Relaxed structures: Re(0001) on C-ended MoC(0001) (tungsten carbide structure)

The metal film is strained to fit the substrate, and the learned potential PET-MAD placed it. DFT then relaxed the substrate's upper half and the film's two nearest planes, with the rest of the film rigid.

The interface (36 C, 36 Mo and 52 Re atoms), relaxed in r2SCAN+rVV10:
124
Lattice="-8.7179 -5.0333 0 0 -10.0666 0 0 0 26.1428" pbc="T T F"
Mo -7.265 -12.583 5.5
Mo -5.812 -10.066 5.5
Mo -2.906 -10.066 5.5
Mo -7.265 -7.55 5.5
Mo -4.359 -7.55 5.5
Mo -1.453 -7.55 5.5
Mo -5.812 -5.033 5.5
Mo -2.906 -5.033 5.5
Mo 0 -5.033 5.5
Mo -4.359 -2.516 5.5
Mo -1.453 -2.516 5.5
Mo 0 0 5.5
C -7.265 -10.905 6.826
C -4.359 -10.905 6.826
C -5.812 -8.389 6.826
C -2.906 -8.389 6.826
C 0 -8.389 6.826
C -7.265 -5.872 6.826
C -4.359 -5.872 6.826
C -1.453 -5.872 6.826
C -5.812 -3.356 6.826
C -2.906 -3.356 6.826
C 0 -3.356 6.826
C -1.453 -0.839 6.826
Mo -7.265 -12.583 8.279
Mo -5.812 -10.067 8.279
Mo -2.906 -10.067 8.279
Mo -7.265 -7.55 8.279
Mo -4.359 -7.55 8.279
Mo -1.453 -7.55 8.279
Mo -5.812 -5.033 8.279
Mo -2.906 -5.033 8.279
Mo 0 -5.033 8.279
Mo -4.359 -2.517 8.279
Mo -1.453 -2.517 8.279
Mo 0 0 8.279
C 0 -8.389 9.639
C -7.247 -10.911 9.665
C -4.34 -10.902 9.68
C -5.812 -8.389 9.652
C -2.91 -8.37 9.665
C -7.278 -5.885 9.665
C -4.372 -5.856 9.68
C -1.467 -5.856 9.661
C -5.79 -3.351 9.661
C -2.906 -3.355 9.682
C -0.007 -3.374 9.68
C -1.46 -0.859 9.661
Mo -7.238 -12.621 11.059
Mo -4.335 -12.552 11.126
Mo -8.694 -10.142 11.12
Mo -5.765 -10.086 11.115
Mo -0.045 -10.07 11.059
Mo -2.853 -10.008 11.12
Mo -7.306 -7.581 11.113
Mo -4.365 -7.498 11.114
Mo -1.432 -7.508 11.059
Mo -5.889 -5.017 11.12
Mo -2.944 -5.028 11.126
Mo -1.438 -2.552 11.126
C -5.813 -8.387 12.224
C -5.821 -13.364 12.419
C -7.138 -11.106 12.447
C -2.796 -8.18 12.447
C -7.5 -5.883 12.448
C -1.499 -5.911 12.42
C -1.398 -0.856 12.419
C -8.716 -13.422 12.453
C -4.144 -10.768 12.469
C -8.705 -8.643 12.471
C -4.585 -5.755 12.47
C -2.904 -3.355 12.512
Re -7.241 -12.926 13.893
Re -0.304 -9.914 13.892
Re -1.163 -7.361 13.893
Re -1.705 -4.446 13.856
Re -4.448 -3.846 13.856
Re -2.556 -1.772 13.856
Re -5.274 -11.108 14.006
Re -8.428 -7.492 14.007
Re -3.721 -6.565 14.004
Re -7.864 -10.248 14.074
Re -3.167 -9.24 14.076
Re -6.392 -5.676 14.075
Re -5.807 -8.389 14.171
Re -5.577 -12.7 16.128
Re -8.288 -11.851 16.12
Re -1.57 -8.805 16.121
Re -2.19 -6.032 16.128
Re -7.567 -4.51 16.121
Re -2.902 -3.355 16.091
Re -0.94 -1.401 16.128
Re -3.628 -10.763 16.179
Re -6.275 -9.937 16.204
Re -4.233 -8.018 16.203
Re -6.915 -7.21 16.204
Re -4.842 -5.313 16.178
Re -0.237 -4.057 16.179
Re -7.149 -13.035 18.387
Re -5.137 -11.099 18.387
Re -7.82 -10.325 18.387
Re -0.443 -9.937 18.387
Re -3.126 -9.163 18.387
Re -5.808 -8.389 18.387
Re -8.491 -7.614 18.387
Re -1.114 -7.227 18.387
Re -3.796 -6.453 18.387
Re -6.479 -5.678 18.387
Re -1.784 -4.517 18.387
Re -4.467 -3.743 18.387
Re -2.455 -1.807 18.387
Re -5.585 -12.648 20.613
Re -8.267 -11.873 20.613
Re -3.573 -10.712 20.613
Re -6.255 -9.937 20.613
Re -1.561 -8.776 20.613
Re -4.243 -8.002 20.613
Re -6.926 -7.227 20.613
Re -2.231 -6.066 20.613
Re -4.914 -5.291 20.613
Re -7.596 -4.517 20.613
Re -0.22 -4.13 20.613
Re -2.902 -3.355 20.613
Re -0.89 -1.42 20.613

The substrate's slab alone (36 C and 36 Mo atoms), relaxed in r2SCAN+rVV10:
72
Lattice="-8.7179 -5.0333 0 0 -10.0666 0 0 0 26.1428" pbc="T T F"
Mo -7.265 -12.583 5.5
Mo -5.812 -10.066 5.5
Mo -2.906 -10.066 5.5
Mo -7.265 -7.55 5.5
Mo -4.359 -7.55 5.5
Mo -1.453 -7.55 5.5
Mo -5.812 -5.033 5.5
Mo -2.906 -5.033 5.5
Mo 0 -5.033 5.5
Mo -4.359 -2.516 5.5
Mo -1.453 -2.516 5.5
Mo 0 0 5.5
C -7.265 -10.905 6.826
C -4.359 -10.905 6.826
C -5.812 -8.389 6.826
C -2.906 -8.389 6.826
C 0 -8.389 6.826
C -7.265 -5.872 6.826
C -4.359 -5.872 6.826
C -1.453 -5.872 6.826
C -5.812 -3.356 6.826
C -2.906 -3.356 6.826
C 0 -3.356 6.826
C -1.453 -0.839 6.826
Mo -7.265 -12.583 8.279
Mo -5.812 -10.067 8.279
Mo -2.906 -10.067 8.279
Mo -7.265 -7.55 8.279
Mo -4.359 -7.55 8.279
Mo -1.453 -7.55 8.279
Mo -5.812 -5.033 8.279
Mo -2.906 -5.033 8.279
Mo 0 -5.033 8.279
Mo -4.359 -2.517 8.279
Mo -1.453 -2.517 8.279
Mo 0 0 8.279
C -7.264 -10.905 9.636
C -4.358 -10.905 9.636
C -5.811 -8.389 9.636
C -2.905 -8.389 9.636
C 0.001 -8.389 9.636
C -7.264 -5.872 9.636
C -4.358 -5.872 9.636
C -1.452 -5.872 9.636
C -5.811 -3.356 9.636
C -2.905 -3.356 9.636
C 0.001 -3.356 9.636
C -1.452 -0.839 9.636
Mo -7.264 -12.583 11.151
Mo -5.811 -10.066 11.151
Mo -2.905 -10.066 11.151
Mo -7.264 -7.55 11.151
Mo -4.358 -7.55 11.151
Mo -1.452 -7.55 11.151
Mo -5.811 -5.033 11.151
Mo -2.905 -5.033 11.151
Mo 0.001 -5.033 11.151
Mo -4.358 -2.516 11.151
Mo -1.452 -2.516 11.151
Mo 0.001 0 11.151
C -7.264 -10.905 12.231
C -4.358 -10.905 12.231
C -5.811 -8.389 12.231
C -2.905 -8.389 12.231
C 0.001 -8.388 12.231
C -7.264 -5.872 12.231
C -4.358 -5.872 12.231
C -1.452 -5.872 12.231
C -5.811 -3.355 12.231
C -2.905 -3.355 12.231
C 0.001 -3.355 12.231
C -1.452 -0.839 12.231

The strained film alone (52 Re atoms), relaxed in r2SCAN+rVV10:
52
Lattice="-8.7179 -5.0333 0 0 -10.0666 0 0 0 26.1428" pbc="T T F"
Re -7.153 -13.158 14.67
Re -5.141 -11.223 14.67
Re -7.823 -10.448 14.67
Re -0.447 -10.061 14.67
Re -3.129 -9.287 14.67
Re -5.811 -8.512 14.67
Re -8.494 -7.738 14.67
Re -1.117 -7.351 14.67
Re -3.8 -6.576 14.67
Re -6.482 -5.802 14.67
Re -1.788 -4.641 14.67
Re -4.47 -3.866 14.67
Re -2.459 -1.93 14.67
Re -5.59 -12.769 16.732
Re -8.272 -11.994 16.732
Re -3.578 -10.833 16.732
Re -6.26 -10.058 16.732
Re -1.566 -8.897 16.732
Re -4.248 -8.123 16.732
Re -6.931 -7.348 16.732
Re -2.237 -6.187 16.732
Re -4.919 -5.412 16.732
Re -7.601 -4.638 16.732
Re -0.225 -4.251 16.732
Re -2.907 -3.476 16.732
Re -0.895 -1.541 16.732
Re -7.153 -13.155 19.003
Re -5.141 -11.219 19.003
Re -7.824 -10.444 19.003
Re -0.447 -10.057 19.003
Re -3.13 -9.283 19.003
Re -5.812 -8.508 19.003
Re -8.494 -7.734 19.003
Re -1.118 -7.347 19.003
Re -3.8 -6.573 19.003
Re -6.482 -5.798 19.003
Re -1.788 -4.637 19.003
Re -4.471 -3.862 19.003
Re -2.459 -1.926 19.003
Re -5.588 -12.767 21.228
Re -8.271 -11.993 21.228
Re -3.577 -10.832 21.228
Re -6.259 -10.057 21.228
Re -1.565 -8.896 21.228
Re -4.247 -8.121 21.228
Re -6.93 -7.347 21.228
Re -2.235 -6.185 21.228
Re -4.918 -5.411 21.228
Re -7.6 -4.637 21.228
Re -0.224 -4.25 21.228
Re -2.906 -3.475 21.228
Re -0.894 -1.539 21.228
